Relaxed surfaces of PrPt2B (P6222)

Miller indices refer to the conventional cell with roughly a = 5.5 Å, c = 8.0 Å. A slab's termination, or an adsorbate's site, needn't be the most stable one. Unless it was free, the lattice is the bulk crystal's, which may come from another functional.

A (11-21) slab (9 B, 9 Pr and 18 Pt atoms), relaxed in RPBE with the first 14 atoms held:
36
Lattice="9.5889 0 0 4.7945 8.5963 0 0 0 22.9852" pbc="T T F"
B 4.794 3.852 9.964
B 7.192 0.838 10.401
Pr 2.397 2.123 10.837
Pt 8.842 2.152 10.752
Pt 5.541 2.093 10.923
Pr 4.794 7.705 11.274
Pt 8.095 7.705 11.274
Pt 11.083 7.705 11.274
Pt 10.336 4.72 11.625
Pr 7.192 4.691 11.711
Pt 4.048 4.662 11.797
B 11.986 5.975 12.148
B 9.589 2.961 12.585
B 7.192 8.543 13.021
B 2.322 1.676 8.027
Pr 7.256 2.985 8.236
Pt 3.995 2.865 8.271
Pt 10.416 3.029 8.524
Pt 6.234 8.522 8.639
Pr 9.586 8.47 8.636
Pt 12.825 8.584 8.709
Pt 5.661 5.519 9.035
Pr 12.083 5.558 9.053
Pt 8.87 5.466 9.286
B 7.252 6.867 9.419
B 4.845 2.842 12.851
Pr 7.322 1.217 13.518
Pt 0.863 1.315 13.531
Pt 3.82 1.362 13.815
Pt 12.881 6.823 13.828
Pt 6.199 6.898 13.924
Pr 9.554 6.933 13.856
Pt 8.773 3.92 14.298
Pr 2.354 3.918 14.377
Pt 5.752 3.7 14.465
B 7.186 5.223 14.527

A (11-21) slab (9 B, 9 Pr and 18 Pt atoms), relaxed in RPBE with the first 22 atoms held:
36
Lattice="9.5889 0 0 4.7945 8.5963 0 0 0 22.9852" pbc="T T F"
B 2.322 1.676 6.777
Pt 3.995 2.865 7.021
Pr 7.256 2.985 6.986
Pt 10.416 3.029 7.274
Pt 6.234 8.522 7.389
Pr 9.586 8.47 7.386
Pt 12.825 8.584 7.459
Pt 5.661 5.519 7.785
Pr 12.083 5.558 7.803
Pt 8.87 5.466 8.036
B 7.252 6.867 8.169
B 4.794 3.852 8.714
B 7.192 0.838 9.151
Pt 8.842 2.152 9.502
Pr 2.397 2.123 9.587
Pt 5.541 2.093 9.673
Pr 4.794 7.705 10.024
Pt 8.095 7.705 10.024
Pt 11.083 7.705 10.024
Pt 10.336 4.72 10.375
Pt 4.048 4.662 10.547
Pr 7.192 4.691 10.461
B 11.997 5.999 10.923
B 9.664 2.944 11.358
B 4.832 2.822 11.595
B 7.179 8.431 11.845
Pr 7.333 1.204 12.264
Pt 0.882 1.269 12.296
Pt 3.82 1.312 12.543
Pt 12.895 6.82 12.6
Pr 9.557 6.898 12.616
Pt 6.169 6.814 12.704
Pr 2.381 3.892 13.125
Pt 8.793 3.876 13.059
Pt 5.743 3.648 13.221
B 7.19 5.158 13.29

A (11-21) slab with C added as an adsorbate (9 B, 1 C, 9 Pr and 18 Pt atoms), relaxed in RPBE with the first 20 atoms held:
37
Lattice="9.5889 0 0 4.7945 8.5963 0 0 0 22.9852" pbc="T T F"
B 7.186 5.223 7.208
Pt 5.752 3.7 7.27
Pr 2.354 3.918 7.358
Pt 8.773 3.92 7.437
Pt 6.199 6.898 7.811
Pt 3.82 1.362 7.92
Pt 12.881 6.823 7.907
Pr 9.554 6.933 7.879
Pr 7.322 1.217 8.217
Pt 0.863 1.315 8.204
B 7.192 8.543 8.714
B 4.845 2.842 8.885
B 9.589 2.961 9.151
B 11.986 5.975 9.587
Pt 4.048 4.662 9.938
Pr 7.192 4.691 10.024
Pt 10.336 4.72 10.11
Pr 4.794 7.705 10.461
Pt 8.095 7.705 10.461
Pt 11.083 7.705 10.461
Pt 5.569 2.158 10.821
Pr 2.405 2.036 10.892
Pt 8.72 2.21 10.923
B 7.168 0.813 11.397
B 4.931 3.952 11.818
B 7.204 6.969 12.268
Pt 8.817 5.613 12.377
Pr 12.127 5.552 12.646
Pt 5.701 5.612 12.768
Pt 12.966 8.58 13.002
Pt 10.177 3.314 13.052
Pr 9.661 8.398 13.205
Pt 6.285 8.549 13.191
Pt 4.108 2.932 13.41
Pr 7.257 3.029 13.527
B 1.978 2.24 13.965
C 3.014 1.197 14.057

A (11-21) slab with C added as an adsorbate (9 B, 1 C, 9 Pr and 18 Pt atoms), relaxed in RPBE with the first 22 atoms held:
37
Lattice="9.5889 0 0 4.7945 8.5963 0 0 0 22.9852" pbc="T T F"
B 2.322 1.676 6.777
Pt 3.995 2.865 7.021
Pr 7.256 2.985 6.986
Pt 10.416 3.029 7.274
Pt 6.234 8.522 7.389
Pr 9.586 8.47 7.386
Pt 12.825 8.584 7.459
Pt 5.661 5.519 7.785
Pr 12.083 5.558 7.803
Pt 8.87 5.466 8.036
B 7.252 6.867 8.169
B 4.794 3.852 8.714
B 7.192 0.838 9.151
Pt 8.842 2.152 9.502
Pr 2.397 2.123 9.587
Pt 5.541 2.093 9.673
Pr 4.794 7.705 10.024
Pt 8.095 7.705 10.024
Pt 11.083 7.705 10.024
Pt 10.336 4.72 10.375
Pt 4.048 4.662 10.547
Pr 7.192 4.691 10.461
B 11.984 5.994 10.901
B 9.709 2.921 11.301
B 4.911 2.841 11.598
B 7.295 8.554 11.795
Pr 7.375 1.151 12.249
Pt 1.046 1.418 12.345
Pt 3.984 1.311 12.589
Pt 12.697 6.828 12.649
Pr 9.41 6.773 12.691
Pt 5.882 7.32 12.745
Pt 5.896 3.564 13.222
Pt 9.189 3.567 13.19
Pr 2.624 3.919 13.231
B 6.65 5.642 13.423
C 7.75 4.766 13.689

A (11-21) slab with C added as an adsorbate (9 B, 1 C, 9 Pr and 18 Pt atoms), relaxed in RPBE with the first 22 atoms held:
37
Lattice="9.5889 0 0 4.7945 8.5963 0 0 0 22.9852" pbc="T T F"
B 2.322 1.676 6.777
Pt 3.995 2.865 7.021
Pr 7.256 2.985 6.986
Pt 10.416 3.029 7.274
Pt 6.234 8.522 7.389
Pr 9.586 8.47 7.386
Pt 12.825 8.584 7.459
Pt 5.661 5.519 7.785
Pr 12.083 5.558 7.803
Pt 8.87 5.466 8.036
B 7.252 6.867 8.169
B 4.794 3.852 8.714
B 7.192 0.838 9.151
Pt 8.842 2.152 9.502
Pr 2.397 2.123 9.587
Pt 5.541 2.093 9.673
Pr 4.794 7.705 10.024
Pt 8.095 7.705 10.024
Pt 11.083 7.705 10.024
Pt 10.336 4.72 10.375
Pt 4.048 4.662 10.547
Pr 7.192 4.691 10.461
B 11.98 5.992 10.905
B 9.713 2.932 11.314
B 4.848 2.751 11.564
B 7.287 8.521 11.799
Pr 7.306 1.206 12.289
Pt 0.965 1.306 12.296
Pt 3.932 1.282 12.624
Pt 12.719 6.865 12.621
Pr 9.429 6.753 12.67
Pt 5.962 7.21 12.713
Pt 5.712 3.7 13.14
Pr 2.581 3.927 13.207
Pt 9.265 3.47 13.273
C 6.716 5.555 13.358
B 7.733 4.627 13.742

A (11-21) slab (9 B, 9 Pr and 18 Pt atoms), relaxed in RPBE with the first 20 atoms held:
36
Lattice="9.5889 0 0 4.7945 8.5963 0 0 0 22.9852" pbc="T T F"
B 7.186 5.223 7.208
Pt 5.752 3.7 7.27
Pr 2.354 3.918 7.358
Pt 8.773 3.92 7.437
Pt 6.199 6.898 7.811
Pt 3.82 1.362 7.92
Pt 12.881 6.823 7.907
Pr 9.554 6.933 7.879
Pr 7.322 1.217 8.217
Pt 0.863 1.315 8.204
B 7.192 8.543 8.714
B 4.845 2.842 8.885
B 9.589 2.961 9.151
B 11.986 5.975 9.587
Pt 4.048 4.662 9.938
Pr 7.192 4.691 10.024
Pt 10.336 4.72 10.11
Pr 4.794 7.705 10.461
Pt 8.095 7.705 10.461
Pt 11.083 7.705 10.461
Pr 2.426 2.069 10.778
Pt 5.565 2.204 10.84
Pt 8.763 2.22 10.953
B 7.172 0.848 11.337
B 4.882 3.985 11.835
B 7.282 6.922 12.33
Pt 8.89 5.51 12.445
Pr 12.097 5.566 12.665
Pt 5.72 5.597 12.8
Pt 8.048 0.017 13.016
Pt 10.415 3.046 13.11
Pr 9.614 8.519 13.088
Pt 6.241 8.584 13.075
Pt 4.037 2.889 13.441
Pr 7.294 3.031 13.53
B 2.344 1.743 13.641

A (11-21) slab with CH3 added as an adsorbate (9 B, 1 C, 3 H, 9 Pr and 18 Pt atoms), relaxed in RPBE with the first 22 atoms held:
40
Lattice="9.5889 0 0 4.7945 8.5963 0 0 0 22.9852" pbc="T T F"
B 2.322 1.676 6.777
Pt 3.995 2.865 7.021
Pr 7.256 2.985 6.986
Pt 10.416 3.029 7.274
Pt 6.234 8.522 7.389
Pr 9.586 8.47 7.386
Pt 12.825 8.584 7.459
Pt 5.661 5.519 7.785
Pr 12.083 5.558 7.803
Pt 8.87 5.466 8.036
B 7.252 6.867 8.169
B 4.794 3.852 8.714
B 7.192 0.838 9.151
Pt 8.842 2.152 9.502
Pr 2.397 2.123 9.587
Pt 5.541 2.093 9.673
Pr 4.794 7.705 10.024
Pt 8.095 7.705 10.024
Pt 11.083 7.705 10.024
Pt 10.336 4.72 10.375
Pt 4.048 4.662 10.547
Pr 7.192 4.691 10.461
B 11.992 5.997 10.922
B 9.671 2.939 11.34
B 4.82 2.825 11.585
B 7.189 8.441 11.834
Pr 7.31 1.205 12.265
Pt 0.881 1.27 12.28
Pt 3.832 1.312 12.542
Pt 6.128 6.8 12.584
Pt 12.856 6.802 12.612
Pr 9.55 6.883 12.614
Pt 8.779 3.823 13.011
Pr 2.359 3.864 13.123
Pt 5.751 3.696 13.172
B 7.251 5.253 13.579
C 7.513 5.85 15.095
H 8.343 6.587 15.184
H 6.63 6.375 15.495
H 7.763 5.037 15.797

A (11-21) slab with CH3 added as an adsorbate (9 B, 1 C, 3 H, 9 Pr and 18 Pt atoms), relaxed in RPBE with the first 20 atoms held:
40
Lattice="9.5889 0 0 4.7945 8.5963 0 0 0 22.9852" pbc="T T F"
B 7.186 5.223 7.208
Pt 5.752 3.7 7.27
Pr 2.354 3.918 7.358
Pt 8.773 3.92 7.437
Pt 6.199 6.898 7.811
Pt 3.82 1.362 7.92
Pt 12.881 6.823 7.907
Pr 9.554 6.933 7.879
Pr 7.322 1.217 8.217
Pt 0.863 1.315 8.204
B 7.192 8.543 8.714
B 4.845 2.842 8.885
B 9.589 2.961 9.151
B 11.986 5.975 9.587
Pt 4.048 4.662 9.938
Pr 7.192 4.691 10.024
Pt 10.336 4.72 10.11
Pr 4.794 7.705 10.461
Pt 8.095 7.705 10.461
Pt 11.083 7.705 10.461
Pr 2.435 2.078 10.767
Pt 5.564 2.224 10.833
Pt 8.792 2.156 10.984
B 7.149 0.858 11.287
B 4.876 4.008 11.831
B 7.307 6.927 12.33
Pt 8.919 5.537 12.438
Pr 12.1 5.608 12.664
Pt 5.73 5.618 12.788
Pt 1.517 0.027 13.047
Pt 8.047 0.202 13.088
Pt 10.461 3.097 13.098
Pr 9.616 8.56 13.092
Pt 4.06 2.952 13.456
Pr 7.313 3.101 13.527
B 2.384 1.785 13.637
C 12.227 7.677 14.835
H 11.201 7.236 14.929
H 12.927 6.845 15.052
H 12.317 8.35 15.704
